Relaxed surfaces of BaAl4Sb2O12 (I4/m)

Miller indices refer to the conventional cell with roughly a = 9.9 Å, c = 8.8 Å. A slab's termination, or an adsorbate's site, needn't be the most stable one. Unless it was free, the lattice is the bulk crystal's, which may come from another functional.

A (110) slab (16 Al, 4 Ba, 48 O and 8 Sb atoms), relaxed in r2SCAN:
76
Lattice="8.2523 0 0 -3.5769 7.4368 0 0 0 29.7726" pbc="T T F"
O 5.331 3.672 8.129
Ba 0.947 1.114 8.23
O 3.602 1.153 8.212
O -1.49 6.266 8.278
Al -1.733 4.679 9.122
Sb 5.03 2.078 9.174
Al -0.083 6.96 9.22
O 5.213 0.148 9.762
O 6.863 2.63 9.754
O 0.025 5.161 9.757
O 7.915 0.24 10.377
O 1.211 2.644 10.401
O 2.794 5.192 10.421
O 2.477 0.257 10.567
O 5.557 5.095 10.59
O 3.999 2.688 10.673
Al -0.432 1.985 11.242
Sb 1.145 4.473 11.213
Al 2.715 6.942 11.162
Al 4.09 4.346 11.531
Al 2.551 1.877 11.57
Sb -2.573 6.803 11.582
O 6.361 1.175 12.065
O -0.358 3.613 12.182
O 1.25 6.206 12.17
O 0.945 1.164 12.424
O 4.036 6.089 12.41
O 2.506 3.598 12.456
O 3.595 1.125 12.907
O 5.215 3.71 12.903
O -1.388 6.064 12.922
Sb 5.316 1.845 13.567
Al -1.352 4.319 13.592
Al 0.203 6.781 13.593
O 5.322 0.086 14.499
O 6.906 2.604 14.496
O 0.253 5.029 14.478
Ba 1.338 2.128 14.901
Ba 3.337 5.309 14.872
O 4.423 2.408 15.295
O -2.23 4.833 15.277
O -0.647 7.351 15.273
Al 4.472 0.656 16.18
Al 6.027 3.118 16.18
Sb -0.641 5.591 16.206
O 6.063 1.373 16.851
O -0.54 3.726 16.869
O 1.08 6.311 16.865
O 2.169 3.839 17.317
O 3.731 6.273 17.349
O 0.639 1.348 17.362
O 3.425 1.231 17.602
O 5.033 3.824 17.59
O -1.686 6.262 17.708
Sb 7.248 0.634 18.191
Al 0.585 3.09 18.241
Al 2.124 5.56 18.203
Al 5.108 5.452 18.531
Al 1.96 0.495 18.611
Sb 3.531 2.963 18.56
O 0.676 4.749 19.1
O -0.882 2.342 19.182
O 2.199 7.18 19.205
O 1.882 2.245 19.352
O 3.464 4.793 19.372
O -3.24 7.197 19.395
O 4.651 2.276 20.016
O -2.187 4.807 20.018
O -0.538 7.289 20.011
Al 4.759 0.477 20.553
Sb -0.355 5.359 20.599
Al 6.409 2.758 20.65
O 6.166 1.171 21.495
Ba 3.728 6.322 21.542
O -0.656 3.765 21.644
O 1.074 6.284 21.561

A (110) slab (16 Al, 4 Ba, 48 O and 8 Sb atoms), relaxed in r2SCAN with the first 31 atoms held:
76
Lattice="8.2523 0 0 -3.5769 7.4368 0 0 0 29.3892" pbc="T T F"
O 5.342 0.081 12.125
O 6.918 2.587 12.125
Ba 1.331 2.117 12.447
Ba 3.345 5.32 12.447
O 4.403 2.42 12.797
O -2.242 4.85 12.769
O -0.667 7.355 12.769
Al 4.426 0.689 13.734
Al 5.973 3.149 13.734
Sb -0.698 5.627 13.759
O 5.95 1.448 14.503
O -0.662 3.796 14.494
O 0.968 6.388 14.494
O 2.041 3.905 14.886
O 3.256 1.332 15.028
O 0.515 1.424 14.954
O 4.886 3.925 15.028
O 3.615 6.355 14.954
O -1.836 6.343 15.167
Sb 7.142 0.698 15.847
Al 0.475 3.173 15.828
Al 2.022 5.634 15.828
Sb 3.448 3.02 16.033
Al 1.863 0.545 16.052
Al 4.992 5.522 16.052
O 0.597 4.813 16.713
O 1.822 2.294 16.926
O -0.919 2.386 16.852
O 3.398 4.8 16.926
O 2.127 7.23 16.852
O -3.28 7.25 16.994
O 2.616 0.129 8.05
O 7.879 0.234 8.018
O 5.693 5.023 8.05
O 1.235 2.673 8.09
O 2.802 5.165 8.09
O 3.98 2.686 8.354
Al 2.709 1.651 8.945
Al 4.362 4.28 8.945
Sb -2.39 6.69 8.929
Al -0.194 1.81 8.989
Al 2.961 6.827 8.989
Sb 1.369 4.327 9.12
O 6.442 1.138 9.668
O -0.333 3.545 9.78
O 1.336 6.2 9.78
O 1.092 1.034 10.01
O 4.217 6.004 10.01
O 3.676 1.065 10.444
O 5.309 3.662 10.444
O -1.286 5.997 10.432
O 2.481 3.628 10.48
Sb 5.341 1.83 11.114
Al -1.339 4.317 11.141
Al 0.205 6.772 11.141
O 0.273 5.017 12.115
O -2.25 4.737 17.437
O -0.569 7.411 17.437
O 4.585 2.306 17.511
Sb -0.564 5.543 18.107
Al 4.662 0.551 18.164
Al 6.199 2.996 18.164
O -0.482 3.761 19.045
O 1.078 6.241 19.045
O 6.222 1.276 19.061
Ba 1.171 1.504 19.3
Ba 3.827 5.73 19.3
O -1.561 6.169 19.702
O 3.743 0.997 20.069
O 5.399 3.632 20.069
Al -1.125 4.167 20.715
Al 0.432 6.645 20.715
Sb 5.559 1.693 20.895
O -0.973 2.473 21.416
O 2.025 7.242 21.416
O -0.065 5.229 21.571

A (100) slab (24 Al, 6 Ba, 72 O and 12 Sb atoms), relaxed in r2SCAN:
114
Lattice="8.7844 0 0 0 9.8801 0 0 0 30.6202" pbc="T T F"
O 1.43 3.283 8.089
Ba 7.198 0.361 8.178
O 7.247 3.142 8.202
O 4.423 3.4 8.318
O 5.919 7.755 8.887
Al 2.894 3.363 9.103
O 8.768 5.521 9.187
Al 5.82 3.464 9.348
Sb 8.779 3.483 9.32
O 2.833 5.369 9.293
O 2.899 7.842 9.309
O 8.755 7.92 9.334
O 5.959 5.359 9.427
Sb 4.403 6.553 9.375
Al 1.438 6.627 9.486
Al 7.333 6.619 9.46
O 8.746 1.502 9.908
O 2.919 1.64 9.907
O 5.893 1.604 9.934
O 1.43 3.497 10.726
O 7.354 3.516 10.775
O 4.512 3.602 11.019
Al 1.455 1.577 11.103
O 7.226 9.567 11.124
Sb 4.379 1.644 11.212
Al 7.341 1.641 11.219
O 7.222 7.06 11.236
O 4.41 9.503 11.237
O 1.539 9.555 11.183
O 1.475 6.99 11.276
O 4.46 7.035 11.265
Al 2.953 8.365 11.333
Sb 8.783 8.376 11.341
Al 5.833 8.384 11.501
O 0.011 1.615 12.368
O 2.84 1.74 12.457
O 5.939 1.705 12.475
Ba 2.501 4.794 12.754
Ba 6.286 4.837 12.79
O 2.892 8.23 13.198
O 5.914 8.246 13.268
O 8.771 8.318 13.279
Sb 0.006 1.616 14.311
Al 2.935 1.646 14.307
Al 5.847 1.645 14.319
O 4.39 2.978 14.323
O 4.389 0.479 14.396
O 7.309 2.946 14.397
O 1.48 2.95 14.401
O 1.532 0.376 14.478
O 7.26 0.381 14.5
Al 1.458 8.404 14.465
Sb 4.376 8.421 14.5
Al 7.335 8.41 14.508
O 4.388 6.435 14.841
O 1.503 6.479 14.82
O 7.3 6.483 14.814
O 2.889 8.341 15.8
O 5.876 8.337 15.806
O 0.004 8.386 15.78
O 2.86 4.564 16.142
O 5.916 4.559 16.12
Sb 0.016 6.399 16.12
Al 5.842 6.411 16.112
O 2.912 1.99 16.219
O 5.867 1.994 16.223
O 0.003 4.461 16.224
Al 2.935 6.416 16.155
O 0.003 1.962 16.298
Al 1.457 3.294 16.313
Sb 4.386 3.324 16.31
Al 7.329 3.295 16.301
O 4.406 6.502 17.341
O 1.5 6.59 17.422
O 7.262 6.574 17.353
Ba 6.891 0.103 17.831
Ba 1.891 0.146 17.866
O 7.238 3.235 18.145
O 1.552 3.2 18.163
O 4.381 3.325 18.252
Al 7.344 6.436 19.119
Sb 4.393 6.445 19.279
Al 1.439 6.455 19.288
O 2.917 7.83 19.344
Sb 0.013 3.296 19.409
Al 5.836 3.299 19.401
O 2.853 5.265 19.437
O 8.767 5.317 19.383
O 5.954 7.76 19.384
O 8.717 7.785 19.355
Al 2.937 3.363 19.518
O 5.95 5.253 19.496
O 8.664 1.338 19.601
O 5.823 1.424 19.845
O 2.962 1.443 19.894
O 1.473 3.3 20.714
O 7.283 3.336 20.687
O 4.43 3.438 20.712
Al 2.954 8.193 21.134
Al 5.844 8.202 21.16
Sb 8.774 8.267 21.245
O 7.217 9.461 21.193
Sb 4.398 1.457 21.3
Al 7.357 1.476 21.272
O 4.421 6.9 21.286
O 1.493 6.978 21.311
O 1.559 9.451 21.327
O 4.409 9.299 21.433
Al 1.498 1.577 21.517
O 7.258 7.065 21.733
O 8.754 1.54 22.302
O 5.93 1.798 22.418
Ba 5.979 4.579 22.442
O 2.962 1.657 22.531
